Relaxed structures: Pm-3n Nb3Au(111) on I41/amd TbVO4(100)

2 cells of Nb3Au(111) on 2 of TbVO4(100), with [10-1] along [010]; the film is strained by −1.2% and −3.1% in the plane and +3.1% along its normal. The learned potential PET-MAD placed the film on the substrate, for up to three pairs of terminations. DFT then relaxed up to 6 Å on each side of the interface, with the rest of the substrate held and the rest of the film rigid, and the same atoms of each slab alone.

The interface (16 Au, 48 Nb, 96 O, 24 Tb and 24 V atoms), relaxed in r2SCAN+rVV10:
208
Lattice="0 7.1275 0 -12.5857 0 0 0 0 46.08" pbc="T T F"
O -6.7 0 6.776
O -0.407 0 6.776
O -7.455 3.56 6.775
O -1.162 3.56 6.775
O -9 1.299 7.909
O -2.707 1.299 7.909
O -11.447 2.259 7.908
O -5.154 2.259 7.908
O -11.448 4.865 7.903
O -5.155 4.865 7.903
O -8.997 5.822 7.906
O -2.704 5.822 7.906
V -6.297 3.562 7.96
V -0.004 3.562 7.96
V -7.857 7.125 7.963
V -1.564 7.125 7.963
Tb -9.395 3.56 8.097
Tb -3.102 3.56 8.097
Tb -11.053 7.125 8.097
Tb -4.76 7.125 8.097
O -7.361 3.563 9.337
O -1.068 3.563 9.337
O -6.793 7.122 9.339
O -0.5 7.122 9.339
O -9.905 3.564 10.27
O -3.613 3.564 10.27
O -10.543 7.124 10.271
O -4.25 7.124 10.271
V -9.437 0 11.58
V -3.144 0 11.58
O -8.35 1.311 11.585
O -2.057 1.311 11.585
O -12.098 2.252 11.585
O -5.805 2.252 11.585
V -11.012 3.563 11.579
Tb -7.855 3.563 11.559
V -4.72 3.563 11.579
Tb -1.562 3.563 11.559
O -12.102 4.873 11.587
O -5.809 4.873 11.587
O -8.35 5.816 11.59
O -2.057 5.816 11.59
Tb -6.301 7.127 11.561
Tb -0.008 7.127 11.561
O -10.533 0 12.882
O -4.24 0 12.882
O -9.919 3.564 12.882
O -3.626 3.564 12.882
O -6.773 0 13.817
O -0.48 0 13.817
O -7.386 3.564 13.817
O -1.093 3.564 13.817
Tb -11.012 0 15.131
V -7.866 0 15.131
Tb -4.72 0 15.131
V -1.573 0 15.131
O -8.959 1.314 15.131
O -2.667 1.314 15.131
O -11.492 2.249 15.131
O -5.199 2.249 15.131
Tb -9.439 3.564 15.131
V -6.293 3.564 15.131
Tb -3.146 3.564 15.131
V 0 3.564 15.131
O -11.492 4.878 15.131
O -5.199 4.878 15.131
O -8.959 5.813 15.131
O -2.667 5.813 15.131
O -6.773 0 16.446
O -0.48 0 16.446
O -7.386 3.564 16.446
O -1.093 3.564 16.446
O -10.533 0 17.381
O -4.24 0 17.381
O -9.919 3.564 17.381
O -3.626 3.564 17.381
V -9.439 0 18.695
Tb -6.293 0 18.695
V -3.146 0 18.695
Tb 0 0 18.695
O -8.346 1.314 18.695
O -2.053 1.314 18.695
O -12.106 2.249 18.695
O -5.813 2.249 18.695
V -11.012 3.564 18.695
Tb -7.866 3.564 18.695
V -4.72 3.564 18.695
Tb -1.573 3.564 18.695
O -12.106 4.878 18.695
O -5.813 4.878 18.695
O -8.346 5.813 18.695
O -2.053 5.813 18.695
O -10.533 0 20.009
O -4.24 0 20.009
O -9.919 3.564 20.009
O -3.626 3.564 20.009
O -6.773 0 20.944
O -0.48 0 20.944
O -7.386 3.564 20.944
O -1.093 3.564 20.944
V -1.6 0.023 22.221
O -2.707 1.317 22.202
V -6.28 3.569 22.241
O -9.038 5.817 22.174
V -7.928 7.106 22.18
Tb -11.032 0.016 22.278
O -8.975 1.319 22.28
O -5.205 2.247 22.326
O -11.471 2.275 22.258
Tb -9.453 3.574 22.292
Tb -3.17 3.559 22.349
V -0.015 3.556 22.259
O -11.548 4.892 22.321
O -5.154 4.854 22.259
O -2.651 5.809 22.292
Tb -4.732 7.112 22.26
O -0.483 0.144 23.509
O -6.832 6.986 23.468
O -1.114 3.472 23.576
O -7.347 3.626 23.563
O -4.388 0.043 24.505
O -9.812 3.732 24.564
O -10.619 7.114 24.631
O -3.594 3.607 24.955
O -1.952 5.816 25.485
Tb -6.42 0.086 25.567
O -8.348 1.325 25.643
Tb -0.113 0.207 25.676
Tb -7.819 3.571 25.756
Tb -1.496 3.596 25.82
V -3.211 6.902 25.801
V -10.912 3.891 25.908
V -9.502 0.084 25.953
O -2.141 1.325 25.965
O -12.239 5.082 26.004
O -8.381 5.8 26.006
O -11.991 2.357 26.106
O -5.951 2.425 26.147
O -5.72 5.107 26.244
V -4.589 3.693 26.393
O -4.7 0.472 27.053
O -9.582 3.174 27.265
O -10.775 6.891 27.359
O -2.782 3.401 27.703
Nb -3.054 1.33 27.869
Nb -9.4 5.238 27.855
Nb -11.444 2.56 28.123
Nb -12.296 5.363 28.098
Nb -5.01 5.898 28.103
Nb -5.961 1.804 28.162
Au -0.656 0.708 28.951
Au -6.987 4.257 28.955
Nb -1.205 3.579 29.349
Nb -4.178 3.357 29.396
Nb -9.004 2.466 29.481
Nb -10.46 7.114 29.519
Nb -2.666 6.008 29.564
Nb -7.424 7.049 29.586
Au -11.039 4.331 30.329
Au -4.732 0.695 30.37
Nb -11.612 1.641 31.135
Nb -2.15 1.666 31.128
Nb -6.909 2.489 31.132
Nb -8.472 5.234 31.125
Nb -5.325 5.153 31.124
Nb -0.644 6.076 31.151
Au -2.711 4.287 31.837
Au -9.011 0.762 31.862
Nb -4.805 2.531 32.63
Nb -9.496 3.433 32.608
Nb -0.065 3.449 32.623
Nb -11.102 6.101 32.635
Nb -6.374 6.994 32.646
Nb -3.199 6.978 32.625
Au -0.609 0.75 33.412
Au -6.902 4.314 33.412
Nb -10.578 1.627 34.141
Nb -2.711 2.533 34.15
Nb -4.285 5.191 34.141
Nb -9.004 6.097 34.15
Nb -7.455 1.631 34.16
Nb -1.162 5.194 34.16
Au -4.821 0.755 34.958
Au -11.114 4.319 34.958
Nb -0.606 2.504 35.768
Nb -5.411 3.435 35.768
Nb -8.475 3.479 35.752
Nb -6.899 6.067 35.768
Nb -11.704 6.998 35.768
Nb -2.182 7.043 35.752
Au -9.037 0.745 36.35
Au -2.744 4.309 36.35
Nb -6.513 1.573 37.228
Nb -11.023 2.486 37.237
Nb -0.22 5.136 37.228
Nb -4.73 6.05 37.237
Nb -3.277 1.742 37.253
Nb -9.569 5.306 37.253
Au -0.649 0.754 38.089
Au -6.942 4.318 38.089
Nb -10.615 0.016 38.654
Nb -8.916 2.452 38.66
Nb -1.329 3.375 38.671
Nb -4.322 3.579 38.654
Nb -2.623 6.016 38.66
Nb -7.622 6.939 38.671
Au -4.871 0.749 39.348
Au -11.164 4.313 39.348

The strained slab of Pm-3n Nb3Au(111) alone (16 Au and 48 Nb atoms), relaxed in r2SCAN+rVV10:
64
Lattice="0 7.1275 0 -12.5857 0 0 0 0 25.6" pbc="T T F"
Nb -3.209 1.473 7.228
Nb -6.075 1.767 7.222
Nb -11.244 2.716 7.242
Nb -9.503 5.036 7.227
Nb -12.367 5.331 7.221
Nb -4.951 6.279 7.242
Au -0.588 0.788 7.7
Au -6.881 4.353 7.699
Nb -9.026 2.581 8.547
Nb -1.053 3.518 8.541
Nb -2.732 6.144 8.547
Nb -7.345 7.082 8.541
Nb -4.223 3.423 8.555
Nb -10.515 6.987 8.556
Au -4.764 0.799 9.52
Au -11.057 4.363 9.52
Nb -11.627 1.663 10.048
Nb -6.879 2.614 10.036
Nb -5.334 5.227 10.048
Nb -0.586 6.177 10.036
Nb -2.13 1.667 10.062
Nb -8.423 5.231 10.062
Au -8.972 0.798 10.86
Au -2.679 4.362 10.86
Nb -4.8 2.6 11.682
Nb -9.476 3.479 11.681
Nb -0.065 3.467 11.69
Nb -11.093 6.165 11.682
Nb -6.358 7.031 11.69
Nb -3.184 7.042 11.681
Au -0.586 0.797 12.431
Au -6.879 4.361 12.431
Nb -10.555 1.673 13.159
Nb -7.432 1.677 13.178
Nb -2.688 2.58 13.168
Nb -4.262 5.237 13.159
Nb -1.139 5.241 13.178
Nb -8.981 6.144 13.168
Au -4.798 0.802 13.977
Au -11.091 4.366 13.977
Nb -0.583 2.55 14.787
Nb -8.452 3.526 14.77
Nb -5.388 3.481 14.787
Nb -6.876 6.114 14.787
Nb -11.681 7.045 14.787
Nb -2.159 7.089 14.77
Au -9.014 0.792 15.369
Au -2.721 4.356 15.369
Nb -6.49 1.619 16.246
Nb -0.197 5.183 16.246
Nb -3.254 1.788 16.272
Nb -11 2.533 16.255
Nb -9.546 5.352 16.272
Nb -4.707 6.097 16.255
Au -0.626 0.801 17.107
Au -6.919 4.365 17.107
Nb -10.592 0.062 17.673
Nb -8.893 2.499 17.679
Nb -1.307 3.422 17.689
Nb -4.299 3.626 17.673
Nb -2.6 6.062 17.679
Nb -7.599 6.985 17.689
Au -4.848 0.796 18.366
Au -11.141 4.36 18.366

The interface (16 Au, 48 Nb, 96 O, 24 Tb and 24 V atoms), relaxed in r2SCAN+rVV10:
208
Lattice="0 7.1275 0 -12.5857 0 0 0 0 46.08" pbc="T T F"
O -6.7 0 6.682
O -0.407 0 6.682
O -7.455 3.56 6.682
O -1.162 3.56 6.682
O -9 1.299 7.815
O -2.707 1.299 7.815
O -11.447 2.259 7.814
O -5.154 2.259 7.814
O -11.448 4.865 7.809
O -5.155 4.865 7.809
O -8.997 5.822 7.813
O -2.704 5.822 7.813
V -6.297 3.562 7.867
V -0.004 3.562 7.867
V -7.857 7.125 7.869
V -1.564 7.125 7.869
Tb -9.395 3.56 8.004
Tb -3.102 3.56 8.004
Tb -11.053 7.125 8.003
Tb -4.76 7.125 8.003
O -7.361 3.563 9.243
O -1.068 3.563 9.243
O -6.793 7.122 9.245
O -0.5 7.122 9.245
O -9.905 3.564 10.176
O -3.613 3.564 10.176
O -10.543 7.124 10.177
O -4.25 7.124 10.177
V -9.437 0 11.486
V -3.144 0 11.486
O -8.35 1.311 11.492
O -2.057 1.311 11.492
O -12.098 2.252 11.492
O -5.805 2.252 11.492
V -11.012 3.563 11.485
Tb -7.855 3.563 11.465
V -4.72 3.563 11.485
Tb -1.562 3.563 11.465
O -12.102 4.873 11.493
O -5.809 4.873 11.493
O -8.35 5.816 11.496
O -2.057 5.816 11.496
Tb -6.301 7.127 11.467
Tb -0.008 7.127 11.467
O -10.533 0 12.788
O -4.24 0 12.788
O -9.919 3.564 12.788
O -3.626 3.564 12.788
O -6.773 0 13.723
O -0.48 0 13.723
O -7.386 3.564 13.723
O -1.093 3.564 13.723
Tb -11.012 0 15.038
V -7.866 0 15.038
Tb -4.72 0 15.038
V -1.573 0 15.038
O -8.959 1.314 15.038
O -2.667 1.314 15.038
O -11.492 2.249 15.038
O -5.199 2.249 15.038
Tb -9.439 3.564 15.038
V -6.293 3.564 15.038
Tb -3.146 3.564 15.038
V 0 3.564 15.038
O -11.492 4.878 15.038
O -5.199 4.878 15.038
O -8.959 5.813 15.038
O -2.667 5.813 15.038
O -6.773 0 16.352
O -0.48 0 16.352
O -7.386 3.564 16.352
O -1.093 3.564 16.352
O -10.533 0 17.287
O -4.24 0 17.287
O -9.919 3.564 17.287
O -3.626 3.564 17.287
V -9.439 0 18.601
Tb -6.293 0 18.601
V -3.146 0 18.601
Tb 0 0 18.601
O -8.346 1.314 18.601
O -2.053 1.314 18.601
O -12.106 2.249 18.601
O -5.813 2.249 18.601
V -11.012 3.564 18.601
Tb -7.866 3.564 18.601
V -4.72 3.564 18.601
Tb -1.573 3.564 18.601
O -12.106 4.878 18.601
O -5.813 4.878 18.601
O -8.346 5.813 18.601
O -2.053 5.813 18.601
O -10.533 0 19.916
O -4.24 0 19.916
O -9.919 3.564 19.916
O -3.626 3.564 19.916
O -6.773 0 20.851
O -0.48 0 20.851
O -7.386 3.564 20.851
O -1.093 3.564 20.851
V -7.858 0.004 22.148
V -6.274 3.561 22.13
Tb -3.129 3.559 22.13
O -11.486 4.881 22.147
O -5.184 4.872 22.124
O -2.661 5.816 22.137
Tb -11.013 0.005 22.154
O -8.948 1.317 22.179
O -2.659 1.301 22.217
O -5.185 2.242 22.177
O -11.503 2.258 22.195
V -12.583 3.578 22.164
Tb -9.445 3.574 22.177
O -8.959 5.829 22.166
Tb -4.677 7.11 22.213
V -1.566 7.117 22.178
O -7.394 3.599 23.419
O -6.712 7.111 23.432
O -1.084 3.626 23.484
O -0.524 7.07 23.536
O -10.604 0.029 24.402
O -3.557 3.715 24.355
O -9.889 3.628 24.459
O -4.111 6.893 24.607
O -5.848 2.288 25.486
Tb -6.368 0.019 25.616
O -12.179 2.317 25.639
Tb -7.895 3.582 25.58
V -4.777 3.609 25.558
O -5.893 4.892 25.607
V -9.467 0.054 25.671
O -8.321 1.33 25.655
Tb -1.597 3.689 25.7
O -8.411 5.821 25.732
Tb -0.013 0.082 25.765
O -2.146 1.416 25.805
V -11.03 3.58 25.789
O -12.101 4.936 25.81
V -3.228 0.093 26.058
O -1.929 5.96 26.522
O -3.683 3.634 26.924
O -10.596 0.176 27.009
O -4.713 0.352 27.046
O -9.833 3.303 27.136
Au -7.702 5.642 28.225
Au -1.425 1.842 28.273
Nb -2.013 6.125 28.722
Nb -11.276 3.002 28.822
Nb -8.54 2.876 28.854
Nb -3.762 3.852 28.898
Nb -4.834 6.706 28.886
Nb -10.141 0.288 28.979
Au -5.816 2.128 29.631
Au -12.012 5.492 29.632
Nb -1.552 3.775 30.329
Nb -6.219 4.789 30.328
Nb -7.825 0.313 30.35
Nb -12.476 1.109 30.365
Nb -3.12 1.056 30.398
Nb -9.379 4.691 30.466
Au -9.915 2.051 31.205
Au -3.593 5.533 31.184
Nb -5.734 0.271 31.869
Nb -7.269 2.951 31.928
Nb -12.049 3.815 31.917
Nb -0.997 6.448 31.904
Nb -10.456 6.464 31.934
Nb -4.159 2.88 31.954
Au -1.527 2.014 32.637
Au -7.809 5.635 32.668
Nb -8.374 1.173 33.448
Nb -3.645 0.213 33.453
Nb -11.498 1.153 33.484
Nb -9.93 3.817 33.473
Nb -5.211 4.709 33.455
Nb -2.061 4.721 33.468
Au -5.731 2.023 34.237
Au -12.024 5.587 34.237
Nb -1.536 0.236 34.969
Nb -12.573 2.912 34.98
Nb -3.124 2.902 34.962
Nb -7.829 3.8 34.969
Nb -9.417 6.466 34.962
Nb -6.28 6.476 34.98
Au -9.941 2.028 35.779
Au -3.648 5.592 35.779
Nb -12.011 0.213 36.602
Nb -4.245 1.138 36.599
Nb -7.31 1.192 36.595
Nb -5.718 3.777 36.602
Nb -10.538 4.701 36.599
Nb -1.017 4.756 36.595
Au -1.575 2.018 37.137
Au -7.868 5.582 37.137
Nb -9.862 0.264 38.123
Nb -11.571 2.822 38.104
Nb -8.457 2.977 38.134
Nb -3.569 3.828 38.123
Nb -5.278 6.386 38.104
Nb -2.164 6.541 38.134
Au -5.768 2.025 38.952
Au -12.061 5.588 38.952
Nb -7.722 0.114 39.433
Nb -0.215 1.084 39.433
Nb -3.121 1.329 39.418
Nb -1.429 3.678 39.433
Nb -6.508 4.648 39.433
Nb -9.414 4.893 39.418

The strained slab of Pm-3n Nb3Au(111) alone (16 Au and 48 Nb atoms), relaxed in r2SCAN+rVV10:
64
Lattice="0 7.1275 0 -12.5857 0 0 0 0 25.6" pbc="T T F"
Au -1.505 2.049 7.243
Au -7.798 5.612 7.243
Nb -10.052 0.366 7.929
Nb -8.345 2.752 7.911
Nb -11.268 3 7.924
Nb -3.76 3.93 7.929
Nb -2.052 6.316 7.911
Nb -4.975 6.564 7.924
Au -5.722 2.037 8.477
Au -12.015 5.601 8.477
Nb -7.865 0.33 9.323
Nb -3.115 1.086 9.328
Nb -12.444 1.182 9.319
Nb -1.572 3.894 9.323
Nb -9.408 4.65 9.328
Nb -6.151 4.746 9.319
Au -9.907 2.048 10.211
Au -3.614 5.611 10.211
Nb -5.724 0.299 10.804
Nb -7.272 2.918 10.81
Nb -4.179 2.919 10.798
Nb -12.017 3.863 10.804
Nb -10.472 6.483 10.798
Nb -0.979 6.482 10.81
Au -1.528 2.045 11.592
Au -7.82 5.609 11.592
Nb -3.641 0.267 12.429
Nb -11.482 1.164 12.436
Nb -8.34 1.176 12.422
Nb -9.934 3.831 12.429
Nb -5.189 4.728 12.436
Nb -2.047 4.74 12.422
Au -5.721 2.045 13.175
Au -12.014 5.609 13.175
Nb -1.526 0.259 13.906
Nb -12.563 2.934 13.918
Nb -3.114 2.924 13.899
Nb -7.818 3.823 13.906
Nb -9.407 6.488 13.899
Nb -6.27 6.498 13.918
Au -9.931 2.051 14.716
Au -3.638 5.614 14.716
Nb -12.001 0.235 15.539
Nb -7.3 1.214 15.533
Nb -4.235 1.16 15.536
Nb -5.708 3.799 15.539
Nb -10.528 4.724 15.536
Nb -1.007 4.778 15.533
Au -1.565 2.04 16.075
Au -7.858 5.604 16.075
Nb -11.561 2.844 17.042
Nb -5.268 6.408 17.042
Nb -9.852 0.287 17.061
Nb -8.447 2.999 17.071
Nb -3.559 3.85 17.061
Nb -2.154 6.563 17.071
Au -5.758 2.047 17.89
Au -12.051 5.611 17.89
Nb -7.712 0.137 18.37
Nb -0.205 1.107 18.37
Nb -3.111 1.352 18.356
Nb -1.419 3.7 18.37
Nb -6.497 4.67 18.37
Nb -9.404 4.916 18.356
